Relaxed structures: amorphous Ge34Se43Te23

A learned potential made each cell by melting and quenching, and DFT then relaxed it at 0 K.

A cell of the glass, with its volume free (Ge34Se43Te23), relaxed in r2SCAN+rVV10:
100
Lattice="14.6418 0 0 0 14.6418 0 0 0 14.6418" pbc="T T T"
Se 13.282 0.893 0.141
Te 14.546 4.393 0.248
Se 3.762 4.564 0.338
Ge 10.881 0.678 0.359
Ge 10.414 7.613 0.395
Se 7.539 5.657 0.914
Ge 1.874 9.528 0.92
Ge 5.052 11.162 0.969
Ge 12.894 9.497 1.12
Te 7.338 9.988 1.091
Ge 3.757 2.266 1.275
Ge 1.748 6.063 1.325
Ge 13.201 13.487 1.341
Se 9.881 2.542 1.434
Se 7.481 14.401 1.393
Ge 5.301 13.565 1.559
Ge 5.575 4.838 1.949
Se 10.902 13.606 2.021
Se 1.54 2.128 2.178
Se 10.891 9.315 2.249
Se 0.14 9.162 2.532
Se 3.526 10.176 2.508
Te 0.574 12.712 2.785
Se 5.438 2.694 2.958
Se 10.016 5.093 3.184
Se 4.792 6.645 3.391
Ge 1.854 0.193 3.526
Te 4.349 14.124 3.924
Se 13.442 5.824 3.969
Ge 2.477 5.027 4.11
Se 12.499 2.05 4.236
Ge 11.755 4.276 4.567
Se 11.898 13.19 5.197
Se 9.085 1.314 5.284
Ge 0.996 3.058 5.269
Ge 9.044 5.442 5.287
Se 8.127 7.645 5.268
Te 7.339 12.267 5.273
Ge 6.136 6.313 5.373
Se 7.076 4.16 5.616
Se 1.091 0.682 5.697
Se 1.78 6.954 5.724
Ge 11.32 0.736 5.899
Se 3.532 3.695 6.034
Ge 14.277 6.034 6.166
Ge 5.415 9.606 6.367
Ge 7.702 14.514 6.585
Se 10.801 4.69 6.711
Se 14.306 10.801 6.816
Se 5.73 1.175 7.005
Se 14.401 3.901 7.242
Se 10.573 10.269 7.193
Ge 12.254 11.977 7.201
Se 4.242 13.097 7.354
Te 4.982 7.06 7.541
Ge 8.568 11.515 7.463
Ge 2.78 5.329 7.699
Se 12.935 7.264 7.725
Te 3.324 10.693 7.654
Te 12.301 1.204 8.263
Te 7.222 9.443 8.503
Se 8.814 13.645 8.524
Ge 14.06 9.231 8.588
Se 1.866 1.262 8.692
Ge 6.088 1.835 9.312
Ge 3.297 14.119 9.273
Te 12.375 13.312 9.414
Te 8.675 2.295 9.466
Ge 0.567 6.095 9.49
Se 1.435 8.501 9.617
Te 4.731 4.016 9.693
Se 12.631 9.855 10.346
Te 5.047 9.509 10.409
Se 2.028 12.486 10.449
Te 8.61 4.829 10.544
Se 5.089 0.173 10.738
Ge 1.517 1.797 11.005
Se 13.973 2.823 11.168
Se 13.273 6.368 11.258
Se 2.179 5.419 11.632
Te 7.547 11.572 11.578
Ge 3.463 3.211 11.941
Ge 14.251 8.657 11.984
Te 0.766 14.103 12.03
Te 6.126 7.652 12.111
Ge 0.016 4.747 12.383
Te 9.784 0.239 12.687
Te 10.211 4.587 12.739
Se 9.912 8.954 12.942
Te 10.02 11.995 12.864
Ge 7.624 9.507 13.184
Te 4.045 11.321 13.213
Se 6.654 2.6 13.488
Ge 7.036 0.104 13.576
Se 1.535 11.278 13.949
Se 2.29 7.665 14.178
Se 12.838 7.739 14.2
Te 13.134 11.575 14.185
Te 3.855 0.124 14.364
Ge 8.474 3.663 14.459

A cell of the glass, with its volume free (Ge34Se43Te23), relaxed in r2SCAN+rVV10:
100
Lattice="14.6294 0 0 0 14.6294 0 0 0 14.6294" pbc="T T T"
Te 5.495 8.181 0
Ge 2.999 2.394 0.175
Se 0.984 7.825 0.32
Se 5.445 12.926 0.271
Se 1.48 0.541 0.467
Ge 10.181 0.467 0.523
Te 6.835 4.327 0.47
Ge 10.125 8.523 1.097
Ge 0.579 10.06 1.091
Ge 11.097 4.001 1.198
Ge 3.164 8.342 1.177
Te 9.174 12.958 1.589
Se 2.764 10.601 1.824
Ge 6.763 14.411 1.846
Se 11.752 7.028 2.004
Se 10.679 1.889 2.327
Te 0.204 4.802 2.322
Ge 6.742 7.942 2.337
Te 4.084 2.616 2.541
Se 8.47 9.626 2.474
Te 7.787 5.538 2.685
Te 13.432 10.57 2.889
Te 3.373 6.636 3.109
Ge 13.501 7.996 3.4
Te 14.311 2.366 3.459
Te 2.509 13.631 3.871
Ge 2.131 1.611 3.979
Te 6.571 12.875 4.104
Ge 0.807 6.483 4.353
Te 5.183 8.405 4.436
Se 13.289 13.828 4.669
Te 7.256 2.369 4.877
Se 10.889 4.505 5.118
Te 10.29 11.118 5.384
Te 5.463 0.334 5.486
Se 12.515 8.151 5.648
Ge 0.709 13.125 5.617
Se 10.042 0.618 5.741
Se 3.377 4.434 5.983
Te 9.587 8.555 5.998
Se 7.357 5.805 6.195
Se 2.611 2.187 6.301
Se 0.777 10.874 6.398
Ge 12.225 5.938 6.477
Ge 12.158 14.568 6.624
Ge 10.832 2.672 6.699
Te 7.053 9.597 6.84
Se 14.31 4.956 6.998
Ge 7.518 3.63 7.15
Se 12.976 1.986 7.45
Se 1.185 14.23 7.685
Ge 10.264 11.88 7.868
Ge 6.803 7.253 7.983
Ge 4.092 4.598 8.253
Se 4.401 7.001 8.4
Te 4.037 11.091 8.393
Ge 1.594 11.957 8.367
Se 12.283 12.994 8.383
Se 9.429 3.228 8.513
Se 8.324 13.142 8.559
Se 11.508 6.575 8.67
Se 5.864 3.122 8.757
Ge 13.727 5.845 9.15
Te 1.087 7.484 9.355
Se 10.229 10.19 9.559
Se 2.363 3.749 9.673
Te 7.926 6.721 10.199
Te 0.097 11.359 10.373
Ge 8.531 11.648 10.385
Se 13.667 4.12 10.754
Ge 4.82 11.601 10.814
Se 5.285 13.912 10.92
Se 11.446 0.999 11.034
Ge 5.352 7.317 11.039
Se 6.746 10.216 11.044
Te 0.728 1.038 11.35
Ge 2.888 4.917 11.726
Se 1.795 7.093 11.727
Ge 11.655 13.226 11.688
Se 5.227 5.022 11.785
Se 9.794 4.456 11.899
Ge 12.066 5.003 12.287
Se 9.111 12.938 12.313
Ge 10.316 8.449 12.406
Se 12.567 7.267 12.529
Ge 1.529 11.866 12.459
Se 3.562 10.631 12.595
Ge 13.075 1.384 12.66
Ge 2.088 14.21 13.006
Ge 4.555 14.271 13.183
Se 4.829 1.99 13.321
Se 8.664 1.361 13.619
Se 1.901 4.306 13.831
Se 14.347 11.136 13.803
Se 12.907 3.473 14.051
Ge 9.22 3.652 14.143
Se 9.007 7.188 14.144
Ge 8.521 11.22 14.165
Se 10.958 10.246 14.266
Te 12.496 14.066 14.326

A cell of the glass, with its volume free (Ge34Se43Te23), relaxed in r2SCAN+rVV10:
100
Lattice="14.6624 0 0 0 14.6624 0 0 0 14.6624" pbc="T T T"
Se 10.379 4.991 0.185
Se 7.621 7.624 0.297
Te 13.497 11.665 0.398
Ge 11.835 2.911 0.455
Ge 3.082 10.912 0.541
Se 2.419 13.196 0.525
Se 4.546 1.593 0.594
Ge 0.798 9.875 0.614
Se 2.338 4.663 1.091
Ge 6.793 2.053 1.242
Se 9.445 11.092 1.16
Te 0.11 7.401 1.334
Se 10.832 14.265 1.316
Ge 11.659 10.221 1.505
Se 13.617 3.786 2.003
Se 4.932 10.509 1.987
Ge 4.029 3.37 2.094
Te 6.397 4.435 2.256
Ge 11.997 6.951 2.512
Se 7.401 0.294 2.754
Ge 1.906 6.22 2.87
Ge 1.868 13.159 2.883
Ge 9.718 0.808 3.021
Se 9.956 3.158 3.061
Se 3.958 7.304 3.236
Se 1.089 11.024 3.507
Se 11.878 9.213 3.578
Se 0.121 14.518 3.559
Ge 13.474 12.306 3.733
Ge 12.177 3.777 3.845
Ge 4.851 11.712 4.033
Se 3.058 2.552 4.12
Se 3.885 13.847 4.059
Te 7.455 11.618 4.627
Se 11.829 5.935 4.724
Se 1.104 5.424 4.985
Se 10.488 14.395 4.959
Te 7.075 7.233 5.099
Ge 4.661 6.256 5.273
Se 13.159 2.323 5.472
Te 6.33 2.167 5.575
Ge 4.324 3.778 5.739
Se 4.095 10.284 5.804
Ge 6.377 9.595 5.988
Se 0.405 9.39 6.169
Ge 11.125 1.542 6.414
Te 13.086 12.03 6.475
Ge 1.434 7.243 6.575
Ge 10.679 10.76 6.806
Se 9.954 3.548 6.859
Te 7.336 13.582 6.884
Se 3.759 7.291 7.227
Se 11.387 8.437 7.413
Te 1.568 12.682 7.411
Ge 7.792 2.833 7.576
Te 2.879 3.58 7.888
Ge 13.63 8.724 7.954
Se 7.377 9.51 8.097
Se 11.34 0.117 8.307
Te 3.894 14.135 8.42
Se 0.181 14.56 8.427
Se 6.942 4.822 8.549
Se 0.117 6.68 8.486
Ge 7.897 11.769 8.689
Te 13.558 3.576 8.916
Se 10.18 11.591 9.212
Te 7.892 0.849 9.251
Ge 4.934 3.896 9.467
Ge 1.197 11.145 9.642
Se 2.812 9.416 9.672
Se 13.653 10.28 9.773
Ge 11.99 1.731 9.901
Ge 1.98 0.094 10.042
Te 6.163 12.457 10.549
Te 5.288 1.543 10.584
Te 10.191 3.287 10.979
Ge 12.556 4.363 11.142
Se 5.889 7.643 11.055
Ge 4.68 5.573 11.303
Te 2.49 2.163 11.465
Se 9.302 6.71 11.556
Te 1.52 12.736 11.647
Te 13.316 0.603 11.943
Se 12.928 6.567 11.858
Te 2.27 6.137 12.001
Ge 2.456 8.734 11.964
Se 8.376 9.944 12.112
Te 10.191 13.566 12.112
Ge 7.958 12.264 12.356
Ge 7.259 6.681 12.781
Se 0.398 9.504 12.849
Se 6.073 4.654 13.05
Te 13.861 3.057 13.097
Ge 10.981 6.476 13.22
Te 4.418 9.807 13.295
Se 11.423 8.755 14.045
Se 8.364 2.082 14.123
Ge 9.082 9.364 14.254
Ge 9.132 14.491 14.292
Se 7.159 13.112 14.439

A cell of the glass, with its volume free (Ge34Se43Te23), relaxed in r2SCAN+rVV10:
100
Lattice="14.5597 0 0 0 14.5597 0 0 0 14.5597" pbc="T T T"
Ge 3.651 11.299 0.005
Ge 7.307 4.04 0.188
Ge 3.506 4.468 0.248
Se 5.879 10.147 0.22
Te 5.12 0.552 0.255
Te 8.769 1.873 0.429
Se 2.922 6.748 0.551
Se 10.805 10.41 0.616
Se 11.271 4.017 0.657
Ge 12.472 6.101 0.671
Te 1.561 2.866 0.758
Ge 0.304 13.739 0.775
Te 12.761 0.714 0.885
Se 8.415 6.1 1.004
Se 14.558 11.415 1.037
Ge 5.76 6.919 1.224
Te 12.467 8.657 1.41
Se 5.414 4.26 1.726
Se 9.125 13.354 2.157
Ge 9.74 4.558 2.413
Se 14.127 5.73 2.462
Se 1.815 14.149 2.593
Ge 9.745 11.09 2.68
Se 8.456 9.102 2.928
Se 8.303 2.837 3.02
Ge 1.208 11.882 3.041
Te 1.221 8.424 3.106
Se 2.971 10.294 3.198
Se 5.972 11.751 3.368
Te 12.751 0.4 3.629
Te 5.008 7.593 3.693
Se 5.126 0.601 3.989
Ge 10.391 13.855 4.134
Ge 6.549 9.607 4.226
Se 2.871 3.565 4.385
Se 10.711 5.059 4.542
Ge 12.928 6.027 4.497
Se 10.638 11.564 4.818
Se 14.275 11.767 4.901
Ge 14.517 9.422 5.174
Ge 5.246 13.1 5.188
Te 12.191 8.326 5.447
Ge 3.954 1.852 5.63
Te 7.6 5.756 5.561
Te 9.296 0.938 5.809
Se 3.201 12.338 6.044
Ge 11.737 2.19 6.142
Se 14.106 4.737 6.178
Ge 1.942 4.554 6.34
Se 6.739 9.132 6.57
Te 1.989 0.615 6.863
Ge 5.575 5.057 7.045
Se 12.877 0.094 7.052
Se 3.452 6.274 7.051
Se 1.351 9.012 7.061
Te 7.017 13.305 7.057
Se 5.442 2.678 7.263
Ge 9.094 5.492 7.789
Ge 6.289 10.997 7.96
Te 1.608 2.942 8.35
Se 12.474 10.963 8.419
Ge 3.497 13.036 8.473
Se 9.25 7.987 8.604
Ge 0.275 10.449 8.613
Te 10.515 2.698 8.752
Se 4.14 10.394 8.978
Se 1.129 12.595 9.038
Ge 11.665 0.307 9.067
Se 12.633 6.31 9.244
Te 6.865 5.067 9.328
Se 9.869 13.33 9.405
Ge 6.956 7.859 9.783
Se 7.536 10.948 10.025
Ge 10.783 7.323 10.331
Te 6.395 0.71 10.433
Ge 11.81 4.37 10.407
Se 0.069 9.169 10.615
Ge 12.654 10.475 10.754
Te 13.441 0.117 10.979
Te 3.197 6.126 11.022
Ge 5.389 10.591 11.037
Ge 8.759 14.482 11.205
Se 9.969 5.429 11.527
Se 3.203 2.206 11.617
Se 10.917 9.216 11.764
Se 4.231 12.415 12.131
Te 13.6 3.571 12.187
Se 7.668 7.725 12.179
Te 10.051 1.802 12.369
Te 12.448 12.557 12.402
Se 6.589 4.127 12.485
Ge 4.221 4.199 12.472
Ge 5.991 13.993 12.625
Ge 5.73 8.861 12.824
Ge 3.526 7.802 12.997
Se 8.088 12.941 12.959
Te 13.947 6.138 13.072
Se 2.203 9.702 13.248
Se 1.358 13.995 13.192
Ge 2.826 1.202 13.753

A cell of the glass, with its volume free (Ge34Se43Te23), relaxed in r2SCAN+rVV10:
100
Lattice="14.6101 0 0 0 14.6101 0 0 0 14.6101" pbc="T T T"
Se 3.518 7.847 0.064
Ge 9.181 12.021 0.215
Ge 5.317 12.184 0.744
Se 7.656 2.843 0.76
Se 1.509 4.415 0.803
Te 1.105 13.019 0.871
Se 14.5 9.407 0.989
Ge 7.514 0.526 1.1
Se 11.372 1.61 1.165
Se 10.419 5.339 1.322
Se 11.247 12.388 1.367
Se 5.198 14.548 1.493
Ge 3.02 6.082 1.584
Ge 2.203 9.036 1.646
Te 7.354 10.741 1.57
Te 13.386 7.263 1.723
Ge 9.714 3.155 1.953
Se 4.986 4.827 1.953
Te 10.057 9.065 2.112
Te 3.356 11.295 2.388
Ge 10.717 14.384 2.525
Se 8.435 14.486 3.173
Ge 8.532 7.244 3.34
Se 2.265 7.42 3.413
Ge 0.765 13.91 3.375
Se 2.764 0.624 3.543
Te 13.593 3.447 3.777
Se 5.891 2.239 4.046
Ge 13.689 0.895 4.318
Ge 4.792 4.351 4.288
Te 5.676 8.588 4.374
Te 9.382 3.253 4.526
Se 11.686 14.274 4.694
Se 2.473 4.206 4.835
Te 0.86 11.767 4.864
Te 10.521 5.825 4.977
Ge 8.2 9.039 5.185
Te 5.066 13.005 5.189
Te 8.947 11.53 5.274
Ge 2.359 1.895 5.521
Ge 6.015 6.212 5.474
Se 13.907 6.759 5.49
Ge 5.645 0.846 5.949
Te 12.154 8.505 5.866
Ge 13.35 4.427 6.249
Ge 8.342 6.106 6.428
Te 0.219 0.968 6.658
Ge 2.596 12.709 6.74
Ge 7.115 12.616 6.856
Se 7.679 0.365 7.066
Te 3.505 10.195 7.177
Se 3.937 1.743 7.307
Te 11.536 2.759 7.409
Se 4.81 6.334 7.524
Se 8.441 8.23 7.458
Se 0.66 4.514 7.716
Se 8.335 4.339 7.971
Ge 12.43 8.837 8.622
Se 0.464 12.236 8.769
Ge 6.367 5.23 8.939
Se 0.237 8.447 8.919
Te 11.077 13.171 9.076
Te 11.681 6.351 9.216
Te 9.951 10.676 9.155
Ge 7.523 11.717 9.203
Se 4.155 13.396 9.447
Ge 13.807 4.946 9.539
Ge 4.018 10.979 9.551
Se 5.614 3.256 9.948
Te 12.593 2.659 9.968
Ge 0.563 10.354 10.235
Se 6.11 10.158 10.294
Se 3.064 6.311 10.376
Se 6.863 6.92 10.54
Te 0.781 14.003 10.594
Se 7.733 13.562 10.699
Ge 0.993 5.397 11.183
Ge 4.07 4.391 11.347
Se 2.655 10.095 11.296
Ge 5.506 13.74 11.403
Se 11.252 13.84 11.525
Te 1.947 3.04 11.885
Se 13.542 10.704 11.976
Ge 13.466 13.099 12.015
Se 9.195 4.194 12.238
Se 5.342 1.22 12.436
Ge 7.357 5.743 12.53
Se 0.388 7.116 12.71
Se 11.216 7.466 12.895
Se 9.713 10.604 13.003
Se 4.273 12.42 13.137
Se 12.909 4.003 13.435
Se 5.317 4.766 13.36
Ge 10.854 5.225 13.573
Se 8.391 14.029 13.834
Te 13.934 0.084 14.037
Ge 3.607 0.239 13.957
Se 7.418 7.458 14.184
Ge 9.559 8.524 14.191
Ge 14.337 5.701 14.461

A cell of the glass, with its volume free (Ge34Se43Te23), relaxed in r2SCAN+rVV10:
100
Lattice="14.4848 0 0 0 14.4848 0 0 0 14.4848" pbc="T T T"
Se 2.612 12.919 0.316
Se 2.166 5.188 0.382
Ge 6.56 13.627 0.579
Ge 12.127 3.127 0.667
Se 7.53 6.09 0.683
Te 4.875 7.574 0.776
Se 3.588 1.716 0.9
Te 2.618 9.164 1.113
Te 6.212 3.933 1.214
Se 10.509 11.969 1.194
Ge 12.349 14.28 1.281
Te 14.272 2.042 1.783
Te 6.395 11.351 1.91
Se 10.339 3.229 2.142
Te 7.782 0.71 2.228
Te 10.49 7.348 2.18
Se 13.798 9.891 2.162
Se 0.058 6.249 2.949
Ge 12.116 11.346 2.973
Ge 12.846 7.933 3.096
Se 3.407 5.559 3.492
Te 13.85 13.171 3.738
Ge 11.568 4.469 3.971
Ge 9.166 12.401 4.109
Se 13.349 2.52 4.206
Ge 5.789 12.304 4.223
Te 5.985 0.45 4.315
Te 2.973 3.159 4.305
Se 5.936 8.202 4.396
Se 3.552 11.524 4.4
Se 10.76 10.61 4.698
Ge 5.252 6.041 4.9
Ge 12.402 0.401 5.087
Se 6.889 4.319 5.058
Se 10.13 0.135 5.286
Ge 0.295 6.857 5.256
Se 1.777 0.397 5.424
Te 2.405 8.324 5.402
Se 12.73 8.022 5.49
Se 9.199 7.57 5.565
Te 7.436 11.402 6.075
Te 10.222 3.6 6.184
Ge 2.756 12.827 6.186
Ge 7.163 8.562 6.584
Ge 2.443 4.149 6.67
Se 0.307 5.135 6.905
Se 0.785 11.7 6.969
Ge 4.56 1.387 7.079
Se 13.228 1.33 7.237
Se 4.348 5.737 7.235
Ge 9.751 5.95 7.159
Ge 6.47 4.317 7.41
Ge 1.818 9.638 7.562
Ge 1.079 0.337 7.882
Se 11.453 12.403 8.027
Te 4.337 13.412 8.151
Se 6.395 2.262 8.513
Te 2.515 2.572 8.706
Se 7.909 5.67 8.698
Te 11.662 6.698 8.788
Te 10.517 9.254 8.842
Ge 12.082 14.456 8.922
Se 3.729 9.812 8.98
Se 0.315 8.569 9.068
Te 7.924 13.76 9.337
Te 7.556 11.061 9.776
Te 10.243 1.499 9.938
Ge 12.408 11.068 9.908
Te 12.328 3.446 10.376
Ge 2.124 9.011 10.58
Te 13.93 14.005 10.723
Te 0.782 5.578 10.979
Se 2.933 6.91 11.414
Ge 9.412 9.869 11.371
Ge 6.858 0.321 11.596
Se 6.648 7.357 11.598
Se 10.699 12.101 11.689
Se 4.484 14.134 11.732
Ge 13.133 1.639 12.014
Se 4.581 3.68 12.008
Se 1.303 10.724 12.01
Se 8.382 3.662 12.089
Se 10.266 6.606 12.481
Se 5.13 10.705 12.517
Ge 8.064 5.845 12.822
Ge 6.513 2.407 12.998
Se 0.666 2.057 13.274
Ge 0.534 4.462 13.326
Se 12.374 9.242 13.338
Se 8.051 13.439 13.255
Ge 6.254 8.811 13.449
Se 11.341 1.404 13.638
Ge 3.034 10.833 13.691
Ge 11.88 11.544 13.724
Se 12.88 5.133 14.134
Ge 4.394 14.312 14.084
Ge 4.002 3.818 14.244
Ge 10.376 8.229 14.193
Se 13.765 12.867 14.238
Se 8.381 9.608 14.418
